Relaxed structures: R-3m Sr3P2O8(01-12) on Ibam Ba2ZnSb2(011)

3 cells of Sr3P2O8(01-12) on 2 of Ba2ZnSb2(011), with [01-1-1] along [100]; the film is strained by −0.9% and −1.8% in the plane and +1.2% along its normal. The learned potential PET-MAD placed the film on the substrate, for up to three pairs of terminations. DFT then relaxed up to 6 Å on each side of the interface, with the rest of the substrate held and the rest of the film rigid, and the same atoms of each slab alone.

The interface (32 Ba, 120 O, 30 P, 32 Sb, 45 Sr and 16 Zn atoms), relaxed in r2SCAN+rVV10:
275
Lattice="7.2047 0 0 0 15.7941 0 0 0 60.48" pbc="T T F"
Sb 5.689 2.037 7.258
Sb 2.087 9.934 7.258
Ba 2.033 1.738 7.438
Ba 5.635 9.636 7.438
Zn 6.7 4.195 8.154
Zn 3.098 12.092 8.154
Ba 2.128 6.86 8.825
Ba 5.73 14.757 8.825
Sb 5.758 6.5 8.985
Sb 2.156 14.397 8.985
Sb 1.433 3.697 10.245
Sb 5.036 11.594 10.245
Ba 4.929 3.244 10.617
Ba 1.327 11.141 10.617
Zn 7.175 5.801 11.216
Zn 3.573 13.698 11.216
Ba 1.455 0.457 11.929
Ba 5.057 8.354 11.929
Sb 5.082 0.078 12.096
Sb 1.48 7.976 12.096
Sb 5.725 5.166 13.477
Sb 2.123 13.063 13.477
Ba 2.139 4.831 13.642
Ba 5.741 12.728 13.642
Zn 0 7.339 14.35
Zn 3.602 15.236 14.35
Ba 5.741 1.951 15.057
Ba 2.139 9.848 15.057
Sb 2.123 1.616 15.222
Sb 5.725 9.513 15.222
Sb 1.48 6.703 16.604
Sb 5.082 14.6 16.604
Ba 5.066 6.368 16.768
Ba 1.464 14.265 16.768
Zn 3.602 0.98 17.476
Zn 0 8.877 17.476
Ba 1.464 3.488 18.184
Ba 5.066 11.385 18.184
Sb 5.082 3.153 18.349
Sb 1.48 11.05 18.349
Sb 2.123 0.343 19.73
Sb 5.725 8.24 19.73
Ba 5.741 0.008 19.895
Ba 2.139 7.905 19.895
Zn 3.602 2.517 20.603
Zn 0 10.414 20.603
Ba 5.741 5.025 21.311
Ba 2.139 12.922 21.311
Sb 2.123 4.69 21.476
Sb 5.725 12.587 21.476
Sb 5.082 1.881 22.857
Sb 1.48 9.778 22.857
Ba 1.464 1.545 23.022
Ba 5.066 9.442 23.022
Zn 3.602 4.054 23.73
Zn 0 11.951 23.73
Ba 1.464 6.563 24.438
Ba 5.066 14.46 24.438
Sb 5.082 6.227 24.603
Sb 1.48 14.124 24.603
Sb 5.642 11.275 25.75
Sb 2.162 3.438 26.134
Ba 2.07 11.131 26.22
Ba 5.678 3.191 26.269
Zn 3.514 5.715 26.99
Ba 5.69 8.218 27.234
Ba 1.426 0.212 27.358
Sb 2.08 7.929 27.602
Zn 5.43 12.743 27.854
Sb 4.806 15.422 28.158
Sb 5.456 5.421 29.275
Sb 4.278 10.465 29.362
Ba 2.449 3.606 29.76
Zn 2.957 6.723 29.808
Zn 6.484 14.557 29.97
Sb 6.699 11.918 30.18
Ba 2.606 13.308 30.186
Ba 0.345 8.508 30.579
Sb 1.041 0.479 30.863
Ba 6.356 3.104 31.61
O 3.789 3.172 32.176
O 3.842 8.491 32.415
O 3.87 13.535 32.422
Sr 4.318 0.226 32.554
Sr 4.359 6.038 32.563
O 1.386 3.582 32.728
Sr 4.617 10.975 32.675
O 1.352 8.708 32.91
O 1.441 13.196 32.904
P 2.757 3.234 33.337
P 2.761 8.511 33.489
P 2.789 13.491 33.533
O 5.878 1.841 34.1
O 2.802 1.906 34.123
O 5.911 4.371 34.106
O 5.941 7.088 34.181
O 5.823 14.913 34.241
O 3.079 4.398 34.311
O 2.846 7.175 34.291
O 5.983 9.655 34.27
Sr 0.864 11.063 34.319
O 5.928 12.334 34.322
O 2.874 14.842 34.306
Sr 0.767 0.352 34.352
Sr 0.831 5.722 34.426
O 3.012 9.673 34.479
O 3.096 12.363 34.535
P 6.084 3.102 34.976
P 6.135 8.349 35.056
P 6.084 13.648 35.083
O 0.286 3.104 35.59
O 0.305 8.28 35.73
O 0.296 13.729 35.683
Sr 4.495 0.448 36.032
Sr 4.506 5.755 36.011
O 5.023 3.09 36.109
Sr 4.527 10.989 36.068
O 5.038 8.316 36.164
O 5.036 13.674 36.235
O 1.95 0.487 36.628
O 1.966 5.722 36.643
O 1.921 11.006 36.637
Sr 2.453 3.099 36.735
Sr 2.471 8.398 36.767
Sr 2.465 13.609 36.788
O 6.678 0.492 37.089
O 6.695 5.703 37.07
O 6.659 10.996 37.133
P 0.86 0.472 37.736
P 0.867 5.734 37.741
P 0.849 10.999 37.746
O 3.965 1.735 38.443
O 3.987 4.488 38.441
O 3.965 7 38.443
O 3.987 9.753 38.441
O 3.965 12.264 38.443
O 3.987 15.018 38.441
Sr 6.107 3.103 38.526
Sr 6.107 8.367 38.526
Sr 6.107 13.632 38.526
O 1.028 1.726 38.615
O 1.037 4.481 38.615
O 1.028 6.991 38.615
O 1.037 9.745 38.615
O 1.028 12.255 38.615
O 1.037 15.01 38.615
P 4.153 0.479 39.318
P 4.153 5.744 39.318
P 4.153 11.009 39.318
O 5.544 0.473 39.953
O 5.544 5.737 39.953
O 5.544 11.002 39.953
Sr 2.542 3.106 40.273
Sr 2.542 8.371 40.273
Sr 2.542 13.635 40.273
O 3.069 0.485 40.422
O 3.069 5.75 40.422
O 3.069 11.014 40.422
O 7.182 3.093 40.886
O 7.182 8.357 40.886
O 7.182 13.622 40.886
Sr 0.504 0.476 41.038
Sr 0.504 5.741 41.038
Sr 0.504 11.005 41.038
O 4.707 3.118 41.362
O 4.707 8.383 41.362
O 4.707 13.647 41.362
P 6.099 3.103 41.992
P 6.099 8.368 41.992
P 6.099 13.633 41.992
O 2.028 1.856 42.695
O 2.006 4.367 42.697
O 2.028 7.121 42.695
O 2.006 9.632 42.697
O 2.028 12.385 42.695
O 2.006 14.897 42.697
Sr 4.148 0.47 42.78
Sr 4.148 5.735 42.78
Sr 4.148 11 42.78
O 6.283 1.848 42.869
O 6.274 4.358 42.869
O 6.283 7.113 42.869
O 6.274 9.623 42.869
O 6.283 12.378 42.869
O 6.274 14.888 42.869
P 2.194 3.111 43.572
P 2.194 8.376 43.572
P 2.194 13.641 43.572
O 3.585 3.105 44.207
O 3.585 8.37 44.207
O 3.585 13.634 44.207
Sr 0.583 0.474 44.527
Sr 0.583 5.738 44.527
Sr 0.583 11.003 44.527
O 1.11 3.117 44.676
O 1.11 8.382 44.676
O 1.11 13.647 44.676
O 5.223 0.46 45.14
O 5.223 5.725 45.14
O 5.223 10.99 45.14
Sr 5.749 3.108 45.292
Sr 5.749 8.373 45.292
Sr 5.749 13.638 45.292
O 2.748 0.486 45.616
O 2.748 5.75 45.616
O 2.748 11.015 45.616
P 4.14 0.471 46.246
P 4.14 5.736 46.246
P 4.14 11.001 46.246
O 0.068 4.488 46.949
O 0.068 9.753 46.949
O 0.068 15.018 46.949
O 0.047 1.735 46.951
Sr 2.189 3.103 47.034
O 0.047 7 46.951
Sr 2.189 8.367 47.034
O 0.047 12.264 46.951
Sr 2.189 13.632 47.034
O 4.315 1.726 47.123
O 4.324 4.481 47.123
O 4.315 6.991 47.123
O 4.324 9.745 47.123
O 4.315 12.255 47.123
O 4.324 15.01 47.123
P 0.235 0.479 47.826
P 0.235 5.744 47.826
P 0.235 11.009 47.826
O 1.618 0.489 48.473
O 1.618 5.754 48.473
O 1.618 11.019 48.473
Sr 5.833 3.11 48.833
Sr 5.833 8.375 48.833
Sr 5.833 13.639 48.833
O 6.351 0.473 48.932
O 6.351 5.738 48.932
O 6.351 11.002 48.932
O 3.291 3.109 49.394
O 3.291 8.374 49.394
O 3.291 13.639 49.394
Sr 3.801 0.479 49.499
Sr 3.801 5.744 49.499
Sr 3.801 11.008 49.499
O 0.824 3.112 49.855
O 0.824 8.377 49.855
O 0.824 13.642 49.855
P 2.209 3.111 50.521
P 2.209 8.375 50.521
P 2.209 13.64 50.521
Sr 0.274 0.476 51.17
Sr 0.274 5.741 51.17
Sr 0.274 11.005 51.17
O 2.392 1.818 51.337
O 5.336 1.848 51.276
O 2.395 4.405 51.333
O 5.333 4.378 51.275
O 2.392 7.083 51.337
O 5.336 7.113 51.276
O 5.333 9.642 51.275
O 2.395 9.669 51.333
O 2.392 12.348 51.337
O 5.336 12.378 51.276
O 2.395 14.934 51.333
O 5.333 14.907 51.275
P 5.57 3.114 52.187
P 5.57 8.379 52.187
P 5.57 13.643 52.187
O 7.007 3.118 52.663
O 7.007 8.383 52.663
O 7.007 13.647 52.663
Sr 3.852 0.479 52.823
Sr 3.852 5.743 52.823
Sr 3.852 11.008 52.823
O 4.503 3.113 53.298
O 4.503 8.378 53.298
O 4.503 13.643 53.298

The strained slab of R-3m Sr3P2O8(01-12) alone (120 O, 30 P and 45 Sr atoms), relaxed in r2SCAN+rVV10:
195
Lattice="7.2047 0 0 0 15.7941 0 0 0 34.56" pbc="T T F"
O 3.763 3.301 6.76
O 3.763 8.566 6.76
O 3.763 13.828 6.761
Sr 4.368 0.565 7.221
Sr 4.369 5.829 7.221
Sr 4.369 11.095 7.221
O 1.293 3.663 7.329
O 1.292 8.925 7.33
O 1.293 14.188 7.331
P 2.672 3.301 7.843
P 2.673 8.565 7.844
P 2.673 13.828 7.845
O 2.721 1.911 8.573
O 2.723 7.176 8.574
O 2.724 12.441 8.578
O 5.868 1.811 8.703
O 5.82 4.396 8.746
O 5.868 7.076 8.703
O 5.82 9.661 8.746
O 5.868 12.341 8.703
O 5.82 14.925 8.746
Sr 0.764 0.354 8.922
O 3.02 4.393 8.929
Sr 0.764 5.62 8.922
O 3.02 9.658 8.929
Sr 0.764 10.884 8.922
O 3.021 14.923 8.928
P 6.039 3.097 9.534
P 6.039 8.362 9.534
P 6.039 13.627 9.534
O 0.234 3.122 10.175
O 0.234 8.387 10.175
O 0.234 13.652 10.176
Sr 4.488 0.446 10.587
Sr 4.487 5.711 10.586
Sr 4.487 10.976 10.586
O 4.975 3.044 10.676
O 4.975 8.309 10.676
O 4.975 13.574 10.676
O 1.934 0.481 11.144
O 1.933 5.746 11.144
O 1.933 11.01 11.144
Sr 2.428 3.098 11.216
Sr 2.429 8.362 11.216
Sr 2.428 13.627 11.216
O 6.668 0.458 11.594
O 6.668 5.723 11.594
O 6.667 10.987 11.594
P 0.845 0.469 12.249
P 0.844 5.734 12.249
P 0.844 10.999 12.249
O 3.947 1.732 12.947
O 3.968 4.486 12.945
O 3.947 6.997 12.947
O 3.968 9.751 12.945
O 3.947 12.262 12.947
O 3.968 15.015 12.945
Sr 6.088 3.1 13.03
Sr 6.088 8.365 13.03
Sr 6.088 13.63 13.03
O 1.01 1.724 13.119
O 1.018 4.478 13.119
O 1.01 6.988 13.119
O 1.018 9.743 13.119
O 1.01 12.253 13.119
O 1.018 15.008 13.119
P 4.135 0.477 13.822
P 4.135 5.742 13.822
P 4.135 11.006 13.822
O 5.526 0.47 14.457
O 5.526 5.735 14.457
O 5.526 11 14.457
Sr 2.523 3.104 14.777
Sr 2.523 8.368 14.777
Sr 2.523 13.633 14.777
O 3.051 0.482 14.926
O 3.051 5.747 14.926
O 3.051 11.012 14.926
O 7.164 3.09 15.39
O 7.164 8.355 15.39
O 7.164 13.62 15.39
Sr 0.485 0.473 15.542
Sr 0.485 5.738 15.542
Sr 0.485 11.003 15.542
O 4.688 3.116 15.866
O 4.688 8.38 15.866
O 4.688 13.645 15.866
P 6.081 3.101 16.497
P 6.081 8.366 16.497
P 6.081 13.631 16.497
O 2.009 1.854 17.199
O 1.987 4.365 17.201
O 2.009 7.118 17.199
O 1.987 9.63 17.201
O 2.009 12.383 17.199
O 1.987 14.894 17.201
Sr 4.129 0.468 17.284
Sr 4.129 5.732 17.284
Sr 4.129 10.997 17.284
O 6.264 1.846 17.373
O 6.255 4.356 17.373
O 6.264 7.111 17.373
O 6.255 9.62 17.373
O 6.264 12.375 17.373
O 6.255 14.885 17.373
P 2.175 3.109 18.076
P 2.175 8.374 18.076
P 2.175 13.639 18.076
O 3.566 3.103 18.711
O 3.566 8.367 18.711
O 3.566 13.632 18.711
Sr 0.564 0.471 19.031
Sr 0.564 5.736 19.031
Sr 0.564 11.001 19.031
O 1.092 3.115 19.18
O 1.092 8.38 19.18
O 1.092 13.644 19.18
O 5.205 0.458 19.645
O 5.205 5.723 19.645
O 5.205 10.987 19.645
Sr 5.731 3.106 19.796
Sr 5.731 8.37 19.796
Sr 5.731 13.635 19.796
O 2.729 0.483 20.12
O 2.729 5.748 20.12
O 2.729 11.013 20.12
P 4.122 0.469 20.75
P 4.122 5.734 20.75
P 4.122 10.998 20.75
O 0.029 1.732 21.455
Sr 2.17 3.1 21.538
O 0.05 4.486 21.453
O 0.029 6.997 21.455
Sr 2.17 8.365 21.538
O 0.05 9.751 21.453
O 0.029 12.262 21.455
Sr 2.17 13.63 21.538
O 0.05 15.015 21.453
O 4.296 1.724 21.627
O 4.305 4.478 21.628
O 4.296 6.988 21.627
O 4.305 9.743 21.628
O 4.296 12.253 21.627
O 4.305 15.008 21.628
P 0.216 0.477 22.331
P 0.216 5.742 22.331
P 0.216 11.006 22.331
O 1.599 0.487 22.977
O 1.599 5.752 22.977
O 1.599 11.016 22.977
Sr 5.815 3.108 23.337
Sr 5.815 8.372 23.337
Sr 5.815 13.637 23.337
O 6.333 0.471 23.436
O 6.333 5.735 23.436
O 6.333 11 23.436
O 3.272 3.107 23.898
O 3.272 8.371 23.898
O 3.272 13.636 23.898
Sr 3.783 0.477 24.003
Sr 3.783 5.741 24.003
Sr 3.783 11.006 24.003
O 0.806 3.11 24.359
O 0.806 8.375 24.359
O 0.806 13.639 24.359
P 2.191 3.108 25.025
P 2.191 8.373 25.025
P 2.191 13.638 25.025
Sr 0.255 0.473 25.674
Sr 0.255 5.738 25.674
Sr 0.255 11.003 25.674
O 2.374 1.816 25.841
O 5.318 1.846 25.78
O 2.376 4.402 25.837
O 5.314 4.375 25.779
O 2.374 7.081 25.841
O 5.318 7.111 25.78
O 5.314 9.64 25.779
O 2.376 9.667 25.837
O 2.374 12.345 25.841
O 5.318 12.375 25.78
O 2.376 14.932 25.837
O 5.314 14.905 25.779
P 5.552 3.112 26.691
P 5.552 8.376 26.691
P 5.552 13.641 26.691
O 6.989 3.115 27.167
O 6.989 8.38 27.167
O 6.989 13.645 27.167
Sr 3.834 0.476 27.327
Sr 3.834 5.741 27.327
Sr 3.834 11.006 27.327
O 4.484 3.111 27.802
O 4.484 8.375 27.802
O 4.484 13.64 27.802
